Relaxed structures: monolayer ZrSe3 on Pb(111)

The learned potential PET-MAD placed the sheet on the contact. DFT then relaxed the sheet and the contact's outer planes.

The sheet on a slab of the contact (Pb60Se48Zr16), relaxed in r2SCAN+rVV10:
124
Lattice="7.5221 5.4483 0 -7.5221 16.3448 0 0 0 31.7401" pbc="T T F"
Pb 0 0 7.058
Pb 2.006 2.906 7.058
Pb -1.504 3.269 7.058
Pb 4.012 5.811 7.058
Pb 0.501 6.175 7.058
Pb -3.009 6.538 7.058
Pb 2.507 9.08 7.058
Pb -1.003 9.444 7.058
Pb -4.513 9.807 7.058
Pb 1.003 12.349 7.058
Pb -2.507 12.713 7.058
Pb -6.018 13.076 7.058
Pb -0.502 15.618 7.058
Pb -4.012 15.982 7.058
Pb -2.006 18.887 7.058
Pb 3.845 3.753 9.766
Pb 0.334 4.117 9.766
Pb 5.851 6.659 9.766
Pb 2.34 7.022 9.766
Pb -1.17 7.385 9.766
Pb 4.346 9.928 9.766
Pb 0.836 10.291 9.766
Pb -2.675 10.654 9.766
Pb 2.842 13.197 9.766
Pb -0.669 13.56 9.766
Pb -4.179 13.923 9.766
Pb 1.337 16.466 9.766
Pb -2.173 16.829 9.766
Pb -5.683 17.192 9.766
Pb -0.167 19.735 9.766
Pb 0.167 2.058 12.622
Pb 5.683 4.601 12.622
Pb 2.173 4.964 12.622
Pb -1.337 5.327 12.622
Pb 4.179 7.87 12.622
Pb 0.669 8.233 12.622
Pb -2.842 8.596 12.622
Pb 2.675 11.139 12.622
Pb -0.836 11.502 12.622
Pb -4.346 11.865 12.622
Pb 1.17 14.408 12.622
Pb -2.34 14.771 12.622
Pb -5.851 15.134 12.622
Pb -0.334 17.677 12.622
Pb -3.845 18.04 12.622
Pb -3.959 15.998 15.329
Pb 0.04 0.114 15.366
Pb -1.43 3.362 15.45
Pb 4.025 5.892 15.398
Pb 0.496 6.198 15.412
Pb 2.574 9.114 15.416
Pb -0.947 9.459 15.4
Pb -4.438 9.728 15.384
Pb 4.487 11.987 15.432
Pb -0.482 15.461 15.377
Pb 0.988 12.336 15.457
Pb 2.056 3.061 15.615
Pb -2.491 12.647 15.63
Pb -1.953 19.07 15.745
Pb -5.972 13.168 15.788
Se 5.459 6.495 18.49
Se -2.065 6.601 18.525
Se 1.698 6.551 18.507
Se 1.73 9.022 18.529
Se 5.486 9.023 18.54
Se -2.035 9.085 18.507
Se 1.703 12.048 18.532
Se 1.723 14.586 18.487
Se -5.825 14.707 18.536
Se -2.046 14.711 18.508
Se -5.818 17.27 18.495
Se -2.039 17.266 18.52
Se 1.727 17.326 18.547
Se 1.716 3.671 18.564
Se -2.045 11.939 18.554
Se -2.06 20.085 18.565
Zr -3.93 13.307 20.034
Zr -3.923 18.648 20.039
Zr -0.168 18.699 20.04
Zr -0.143 2.295 20.07
Zr -0.171 7.813 20.122
Zr 3.608 7.766 20.115
Zr -0.194 13.324 20.063
Zr 3.578 13.306 20.107
Se -0.173 5.075 21.084
Se 3.589 5.067 21.095
Se -0.162 10.546 21.084
Se 3.594 10.535 21.08
Se -3.924 10.552 21.093
Se -3.93 15.98 21.102
Se -0.16 15.995 21.1
Se -0.176 21.414 21.102
Se -5.808 13.264 22.048
Se 1.726 2.344 22.062
Se -2.055 7.817 22.092
Se 1.716 7.803 22.093
Se 5.491 7.795 22.08
Se -2.061 13.273 22.059
Se 1.695 13.273 22.075
Se -2.048 18.697 22.05
Zr -2.05 5.082 23.056
Zr 1.707 5.077 23.061
Zr 5.467 5.077 23.069
Zr -2.042 10.542 23.059
Zr 1.715 10.538 23.056
Zr -5.813 15.977 23.071
Zr -2.045 15.984 23.07
Zr 1.72 15.989 23.067
Se -0.172 0.802 24.702
Se -0.172 3.901 24.685
Se 3.585 3.898 24.692
Se 3.586 6.249 24.699
Se -0.173 6.251 24.694
Se -3.92 9.369 24.696
Se -0.162 9.368 24.692
Se 3.594 9.358 24.686
Se -3.921 11.72 24.69
Se -0.163 11.718 24.685
Se 3.593 11.709 24.687
Se -3.928 14.805 24.696
Se -0.163 14.815 24.699
Se -3.928 17.156 24.696
Se -0.163 17.166 24.692
Se -0.172 20.243 24.694

The sheet on a slab of the contact (Pb75Se48Zr16), relaxed in r2SCAN+rVV10:
139
Lattice="7.5221 5.4483 0 -7.5221 16.3448 0 0 0 34.526" pbc="T T F"
Pb 0.167 2.058 7.156
Pb 5.683 4.601 7.156
Pb 2.173 4.964 7.156
Pb -1.337 5.327 7.156
Pb 4.179 7.87 7.156
Pb 0.669 8.233 7.156
Pb -2.842 8.596 7.156
Pb 2.675 11.139 7.156
Pb -0.836 11.502 7.156
Pb -4.346 11.865 7.156
Pb 1.17 14.408 7.156
Pb -2.34 14.771 7.156
Pb -5.851 15.134 7.156
Pb -0.334 17.677 7.156
Pb -3.845 18.04 7.156
Pb 0 0 9.807
Pb 2.006 2.906 9.807
Pb -1.504 3.269 9.807
Pb 4.012 5.811 9.807
Pb 0.501 6.175 9.807
Pb -3.009 6.538 9.807
Pb 2.507 9.08 9.807
Pb -1.003 9.444 9.807
Pb -4.513 9.807 9.807
Pb 1.003 12.349 9.807
Pb -2.507 12.713 9.807
Pb -6.018 13.076 9.807
Pb -0.502 15.618 9.807
Pb -4.012 15.982 9.807
Pb -2.006 18.887 9.807
Pb 3.845 3.753 12.685
Pb 0.334 4.117 12.685
Pb 5.851 6.659 12.685
Pb 2.34 7.022 12.685
Pb -1.17 7.385 12.685
Pb 4.346 9.928 12.685
Pb 0.836 10.291 12.685
Pb -2.675 10.654 12.685
Pb 2.842 13.197 12.685
Pb -0.669 13.56 12.685
Pb -4.179 13.923 12.685
Pb 1.337 16.466 12.685
Pb -2.173 16.829 12.685
Pb -5.683 17.192 12.685
Pb -0.167 19.735 12.685
Pb 0.167 2.058 15.473
Pb 5.683 4.601 15.473
Pb 2.173 4.964 15.473
Pb -1.337 5.327 15.473
Pb 4.179 7.87 15.473
Pb 0.669 8.233 15.473
Pb -2.842 8.596 15.473
Pb 2.675 11.139 15.473
Pb -0.836 11.502 15.473
Pb -4.346 11.865 15.473
Pb 1.17 14.408 15.473
Pb -2.34 14.771 15.473
Pb -5.851 15.134 15.473
Pb -0.334 17.677 15.473
Pb -3.845 18.04 15.473
Pb -1.946 18.899 18.145
Pb 2.089 2.977 18.166
Pb -1.429 3.328 18.19
Pb 0.56 6.232 18.226
Pb -2.966 6.558 18.212
Pb 2.578 9.113 18.205
Pb -0.94 9.456 18.211
Pb -4.448 9.798 18.24
Pb 1.038 12.35 18.204
Pb -2.466 12.681 18.196
Pb -5.97 13.019 18.172
Pb 0.055 0.1 18.445
Pb 4.067 5.91 18.367
Pb -0.426 15.584 18.364
Pb -3.946 15.976 18.427
Se -0.06 3.97 21.248
Se -3.795 12.083 21.245
Se -0.042 17.64 21.249
Se -0.059 1.217 21.3
Se 3.707 3.857 21.255
Se -0.042 6.511 21.298
Se 3.711 6.614 21.313
Se -3.81 9.515 21.294
Se -0.058 9.525 21.29
Se 3.702 9.467 21.27
Se -0.034 12.019 21.268
Se 3.727 11.966 21.293
Se -3.795 14.813 21.288
Se -0.041 14.861 21.303
Se -3.819 17.627 21.269
Se -0.039 20.198 21.267
Zr 1.86 5.232 22.825
Zr 5.601 5.243 22.787
Zr -5.687 16.187 22.781
Zr -1.933 16.237 22.778
Zr 1.809 16.252 22.811
Zr -1.915 5.249 22.871
Zr 1.835 10.743 22.881
Zr -1.944 10.788 22.864
Se 1.827 2.554 23.849
Se -1.927 8.018 23.84
Se 1.828 8.007 23.844
Se 5.591 7.999 23.849
Se -5.681 13.479 23.844
Se -1.922 13.484 23.843
Se 1.84 13.476 23.84
Se -1.928 18.912 23.846
Se -0.029 5.278 24.831
Se 3.73 5.278 24.812
Se -0.054 10.749 24.845
Se 3.719 10.734 24.849
Se -3.829 10.756 24.825
Se -3.806 16.196 24.791
Se -0.06 16.204 24.802
Se -0.044 21.629 24.794
Zr -0.051 2.558 25.819
Zr -0.048 8.014 25.814
Zr 3.711 8.007 25.816
Zr -3.803 13.475 25.814
Zr -0.043 13.475 25.812
Zr 3.715 13.47 25.812
Zr -3.809 18.908 25.816
Zr -0.044 18.916 25.813
Se 1.834 1.381 27.441
Se 1.833 3.734 27.447
Se -1.929 6.842 27.443
Se 1.831 6.831 27.442
Se 5.592 6.828 27.444
Se -1.928 9.194 27.444
Se 1.831 9.184 27.449
Se 5.592 9.18 27.449
Se -1.923 12.301 27.444
Se 1.836 12.3 27.445
Se -5.686 14.651 27.437
Se -1.924 14.654 27.439
Se 1.835 14.652 27.439
Se -1.924 17.735 27.439
Se 1.838 17.746 27.443
Se -1.926 20.088 27.44
